Relaxed structures from a DFT study of MoOBr4 adsorbed on Si-terminated Mo3Si(110)

They can include metastable forms and reference structures, such as a clean host or a free molecule. Learned potentials proposed many of the starting structures, and made any amorphous part.

A slab (Br4Mo49OSi24), relaxed in rev-vdW-DF2 with the first 32 atoms held:
78
Lattice="11.9807 0 0 -3.9936 11.2955 0 0 0 25" pbc="T T F"
Si 5.99 0 6
Si 9.984 1.412 6
Si 1.997 2.824 6
Si 5.99 4.236 6
Si -1.997 5.648 6
Si 1.997 7.06 6
Si 5.99 8.472 6
Si -1.997 9.884 6
Mo 0.499 0.706 6.865
Mo 3.494 0.706 6.865
Mo -0.499 3.53 6.865
Mo 8.486 3.53 6.865
Mo 4.493 6.354 6.865
Mo 7.488 6.354 6.865
Mo 0.499 9.178 6.865
Mo 3.494 9.178 6.865
Mo 7.987 0.706 7.729
Mo 5.99 2.118 7.729
Mo 3.994 3.53 7.729
Mo 1.997 4.942 7.729
Mo 0 6.354 7.729
Mo -1.997 7.766 7.729
Mo 7.987 9.178 7.729
Mo 5.99 10.589 7.729
Mo 1.498 2.118 8.594
Mo 10.483 2.118 8.594
Mo 6.489 4.942 8.594
Mo 9.485 4.942 8.594
Mo 2.496 7.766 8.594
Mo 5.491 7.766 8.594
Mo -1.498 10.589 8.594
Mo 1.498 10.589 8.594
Si 0.015 0 9.428
Si 7.988 2.833 9.433
Si -0.005 4.225 9.432
Si 3.988 5.642 9.436
Si 7.979 7.045 9.442
Si 3.986 9.874 9.423
Si 3.968 1.406 9.453
Si -0.004 8.473 9.47
Mo 9.41 0.616 10.314
Mo 6.54 0.79 10.32
Mo 5.413 3.458 10.319
Mo 1.447 6.298 10.299
Mo -1.427 6.417 10.323
Mo -2.538 9.09 10.314
Mo 6.547 9.267 10.316
Mo 2.536 3.616 10.371
Mo -0.036 2.068 11.103
Mo 9.967 3.511 11.149
Mo 4.006 7.789 11.149
Mo 2.007 9.2 11.149
Mo 1.982 0.689 11.185
Mo 7.988 4.934 11.151
Mo 5.986 6.348 11.153
Mo -0.003 10.591 11.175
Mo 4.435 2.045 12.115
Mo 7.525 2.163 12.114
Mo 0.397 4.819 12.081
Mo 8.433 7.672 12.073
Mo 4.453 10.537 12.109
Mo 7.528 10.642 12.121
Mo 3.662 5.132 12.152
Mo -0.412 7.825 12.241
Si 6.028 0.061 12.7
Si 9.948 1.348 12.688
Si 2.037 2.805 12.743
Si 5.978 4.147 12.691
Si 1.978 7.065 12.656
Si 6.045 8.529 12.682
Si -2.061 9.784 12.687
Si -2.002 5.67 12.751
O 1.06 3.715 13.796
Mo 0.778 5.713 14.437
Br 3.403 5.476 14.741
Br -0.014 8.141 14.92
Br 10.129 5.179 15.066
Br 0.933 4.955 16.852

A slab (Br4Mo49OSi24), relaxed in rev-vdW-DF2 with the first 32 atoms held:
78
Lattice="11.9807 0 0 -3.9936 11.2955 0 0 0 25" pbc="T T F"
Si 5.99 0 6
Si 9.984 1.412 6
Si 1.997 2.824 6
Si 5.99 4.236 6
Si -1.997 5.648 6
Si 1.997 7.06 6
Si 5.99 8.472 6
Si -1.997 9.884 6
Mo 0.499 0.706 6.865
Mo 3.494 0.706 6.865
Mo -0.499 3.53 6.865
Mo 8.486 3.53 6.865
Mo 4.493 6.354 6.865
Mo 7.488 6.354 6.865
Mo 0.499 9.178 6.865
Mo 3.494 9.178 6.865
Mo 7.987 0.706 7.729
Mo 5.99 2.118 7.729
Mo 3.994 3.53 7.729
Mo 1.997 4.942 7.729
Mo 0 6.354 7.729
Mo -1.997 7.766 7.729
Mo 7.987 9.178 7.729
Mo 5.99 10.589 7.729
Mo 1.498 2.118 8.594
Mo 10.483 2.118 8.594
Mo 6.489 4.942 8.594
Mo 9.485 4.942 8.594
Mo 2.496 7.766 8.594
Mo 5.491 7.766 8.594
Mo -1.498 10.589 8.594
Mo 1.498 10.589 8.594
Si 3.985 1.415 9.443
Si 7.99 2.845 9.444
Si 0.001 4.232 9.446
Si 7.981 7.044 9.438
Si 0.016 8.478 9.44
Si 3.985 9.877 9.433
Si -3.992 11.294 9.421
Si 3.994 5.654 9.465
Mo 9.422 0.626 10.311
Mo 6.524 0.815 10.319
Mo 5.397 3.469 10.322
Mo 2.544 3.611 10.338
Mo 1.459 6.242 10.328
Mo -1.41 6.418 10.316
Mo -2.556 9.089 10.311
Mo 6.55 9.264 10.32
Mo 1.988 0.673 11.116
Mo -0.022 2.102 11.098
Mo 2.01 9.195 11.145
Mo 9.993 3.541 11.169
Mo 7.992 4.954 11.156
Mo 5.998 6.365 11.164
Mo 4.006 7.776 11.155
Mo 0.007 10.591 11.156
Mo 7.548 2.196 12.094
Mo 8.448 7.714 12.113
Mo -0.442 7.843 12.089
Mo 4.467 10.549 12.111
Mo 7.545 10.674 12.103
Mo 4.41 1.962 12.199
Mo 0.428 4.813 12.257
Mo 3.56 5.065 12.26
Si 1.982 2.72 12.635
Si 1.939 7.061 12.645
Si 6.066 0.056 12.689
Si 9.959 1.371 12.69
Si 5.962 4.154 12.662
Si -1.968 5.731 12.685
Si 6.04 8.544 12.696
Si -2.032 9.824 12.682
O 0.586 4.842 14.35
Br 4.11 1.926 14.839
Mo 1.921 3.794 14.825
Br 3.749 5.578 14.881
Br 0.448 1.669 15.134
Br 2.184 3.679 17.294

A slab (Br4Mo49OSi24), relaxed in rev-vdW-DF2 with the first 32 atoms held:
78
Lattice="11.9807 0 0 -3.9936 11.2955 0 0 0 25" pbc="T T F"
Si 5.99 0 6
Si 9.984 1.412 6
Si 1.997 2.824 6
Si 5.99 4.236 6
Si -1.997 5.648 6
Si 1.997 7.06 6
Si 5.99 8.472 6
Si -1.997 9.884 6
Mo 0.499 0.706 6.865
Mo 3.494 0.706 6.865
Mo -0.499 3.53 6.865
Mo 8.486 3.53 6.865
Mo 4.493 6.354 6.865
Mo 7.488 6.354 6.865
Mo 0.499 9.178 6.865
Mo 3.494 9.178 6.865
Mo 7.987 0.706 7.729
Mo 5.99 2.118 7.729
Mo 3.994 3.53 7.729
Mo 1.997 4.942 7.729
Mo 0 6.354 7.729
Mo -1.997 7.766 7.729
Mo 7.987 9.178 7.729
Mo 5.99 10.589 7.729
Mo 1.498 2.118 8.594
Mo 10.483 2.118 8.594
Mo 6.489 4.942 8.594
Mo 9.485 4.942 8.594
Mo 2.496 7.766 8.594
Mo 5.491 7.766 8.594
Mo -1.498 10.589 8.594
Mo 1.498 10.589 8.594
Si 0.01 0.005 9.431
Si 3.985 1.404 9.44
Si 7.995 2.838 9.437
Si -0.014 4.227 9.443
Si 7.983 7.038 9.437
Si 3.979 9.874 9.427
Si 3.99 5.656 9.451
Si 0.002 8.468 9.457
Mo 9.419 0.622 10.314
Mo 6.549 0.792 10.322
Mo 5.423 3.459 10.319
Mo 2.543 3.615 10.298
Mo 1.426 6.289 10.316
Mo -2.534 9.087 10.296
Mo 6.542 9.268 10.312
Mo -1.427 6.414 10.35
Mo -0.017 2.092 11.124
Mo 3.999 7.777 11.141
Mo 1.99 0.696 11.159
Mo 9.971 3.53 11.175
Mo 7.976 4.935 11.17
Mo 5.987 6.361 11.157
Mo 2.003 9.179 11.167
Mo 0.006 10.6 11.153
Mo 8.413 7.702 12.042
Mo 4.455 2.046 12.11
Mo 7.525 2.172 12.115
Mo 3.59 5.048 12.127
Mo 4.446 10.534 12.105
Mo 7.524 10.655 12.107
Mo 0.372 4.814 12.154
Mo -0.369 7.872 12.225
Si 2.102 2.852 12.642
Si 6.027 0.056 12.698
Si 9.939 1.348 12.691
Si 5.938 4.16 12.698
Si 1.952 6.973 12.686
Si 6.025 8.539 12.682
Si -2.081 9.814 12.657
Si 9.951 5.692 12.79
O -1.897 5.801 14.493
Mo -0.028 6.14 14.521
Br 0.4 3.608 14.652
Br 3.096 6.037 14.717
Br -0.275 8.651 14.797
Br 0.353 6.129 17.009

A slab (Br4Mo49OSi24), relaxed in rev-vdW-DF2 with the first 32 atoms held:
78
Lattice="11.9807 0 0 -3.9936 11.2955 0 0 0 25" pbc="T T F"
Si 5.99 0 6
Si 9.984 1.412 6
Si 1.997 2.824 6
Si 5.99 4.236 6
Si -1.997 5.648 6
Si 1.997 7.06 6
Si 5.99 8.472 6
Si -1.997 9.884 6
Mo 0.499 0.706 6.865
Mo 3.494 0.706 6.865
Mo -0.499 3.53 6.865
Mo 8.486 3.53 6.865
Mo 4.493 6.354 6.865
Mo 7.488 6.354 6.865
Mo 0.499 9.178 6.865
Mo 3.494 9.178 6.865
Mo 7.987 0.706 7.729
Mo 5.99 2.118 7.729
Mo 3.994 3.53 7.729
Mo 1.997 4.942 7.729
Mo 0 6.354 7.729
Mo -1.997 7.766 7.729
Mo 7.987 9.178 7.729
Mo 5.99 10.589 7.729
Mo 1.498 2.118 8.594
Mo 10.483 2.118 8.594
Mo 6.489 4.942 8.594
Mo 9.485 4.942 8.594
Mo 2.496 7.766 8.594
Mo 5.491 7.766 8.594
Mo -1.498 10.589 8.594
Mo 1.498 10.589 8.594
Si 0.005 0.005 9.429
Si 3.984 1.396 9.437
Si 8.003 2.831 9.444
Si -0.009 4.235 9.42
Si 4.002 5.648 9.412
Si 0.006 8.494 9.445
Si 7.98 7.062 9.465
Si 3.995 9.876 9.457
Mo 9.44 0.606 10.335
Mo 6.551 0.783 10.314
Mo 5.432 3.442 10.322
Mo 2.562 3.617 10.315
Mo 1.436 6.264 10.309
Mo -1.46 6.447 10.299
Mo -2.562 9.124 10.333
Mo 6.565 9.242 10.358
Mo 0.028 2.167 11.111
Mo 5.973 6.311 11.149
Mo 3.96 7.73 11.114
Mo 2.006 0.7 11.165
Mo 10 3.555 11.158
Mo 7.985 4.932 11.161
Mo 2.007 9.188 11.172
Mo 0.011 10.599 11.177
Mo 4.453 2.047 12.109
Mo 7.533 2.17 12.119
Mo 0.468 4.887 12.108
Mo 3.54 4.994 12.105
Mo -0.445 7.833 12.062
Mo 7.681 10.762 12.127
Mo 4.472 10.493 12.166
Mo 8.356 7.715 12.251
Si 9.911 1.451 12.649
Si 6.075 0.062 12.706
Si 2.047 2.884 12.688
Si 5.953 4.156 12.702
Si -1.919 5.733 12.669
Si 1.956 6.998 12.678
Si 5.944 8.368 12.655
Si -2.002 9.801 12.801
O 5.525 9.448 13.865
Mo 7.713 9.405 14.412
Br 11.405 0.672 14.587
Br 8.106 6.9 14.796
Br -1.794 9.823 15.272
Br 6.826 9.388 16.776

A slab (Br4Mo49OSi24, net moment 0.3 μB), relaxed in rev-vdW-DF2 with the first 32 atoms held:
78
Lattice="11.9807 0 0 -3.9936 11.2955 0 0 0 25" pbc="T T F"
Si 5.99 0 6
Si 9.984 1.412 6
Si 1.997 2.824 6
Si 5.99 4.236 6
Si -1.997 5.648 6
Si 1.997 7.06 6
Si 5.99 8.472 6
Si -1.997 9.884 6
Mo 0.499 0.706 6.865
Mo 3.494 0.706 6.865
Mo -0.499 3.53 6.865
Mo 8.486 3.53 6.865
Mo 4.493 6.354 6.865
Mo 7.488 6.354 6.865
Mo 0.499 9.178 6.865
Mo 3.494 9.178 6.865
Mo 7.987 0.706 7.729
Mo 5.99 2.118 7.729
Mo 3.994 3.53 7.729
Mo 1.997 4.942 7.729
Mo 0 6.354 7.729
Mo -1.997 7.766 7.729
Mo 7.987 9.178 7.729
Mo 5.99 10.589 7.729
Mo 1.498 2.118 8.594
Mo 10.483 2.118 8.594
Mo 6.489 4.942 8.594
Mo 9.485 4.942 8.594
Mo 2.496 7.766 8.594
Mo 5.491 7.766 8.594
Mo -1.498 10.589 8.594
Mo 1.498 10.589 8.594
Si 0.004 0.017 9.434
Si 4.005 1.417 9.444
Si 7.979 2.817 9.444
Si 0 4.231 9.423
Si 7.968 7.066 9.422
Si 0.004 8.473 9.409
Si 3.989 9.88 9.449
Si 4.027 5.659 9.451
Mo 9.392 0.625 10.324
Mo 2.589 3.607 10.303
Mo 1.449 6.267 10.309
Mo -1.426 6.453 10.312
Mo -2.566 9.095 10.311
Mo 6.519 9.28 10.317
Mo 6.536 0.741 10.378
Mo 5.456 3.413 10.398
Mo 0.01 2.138 11.129
Mo 10.007 3.57 11.136
Mo 8.025 5.005 11.098
Mo 1.983 9.141 11.12
Mo -0.042 10.55 11.107
Mo 2.002 0.715 11.154
Mo 6.006 6.381 11.176
Mo 4.004 7.789 11.187
Mo 7.619 2.25 12.113
Mo 0.464 4.896 12.11
Mo 3.569 5.027 12.087
Mo 8.439 7.73 12.124
Mo -0.463 7.825 12.105
Mo 7.532 10.703 12.076
Mo 4.395 1.887 12.243
Mo 4.342 10.567 12.303
Si 2.013 2.912 12.648
Si 9.993 1.422 12.654
Si 6.001 4.283 12.729
Si -1.959 5.723 12.688
Si 1.956 6.993 12.688
Si 6.037 8.591 12.691
Si -2.058 9.828 12.683
Si 1.786 11.02 12.792
O 6.937 3.322 13.804
Mo 6.65 1.342 14.422
Br 4.296 2.285 14.806
Br 4.589 10.94 14.879
Br 1.31 10.37 15.194
Br 7.172 2.117 16.761
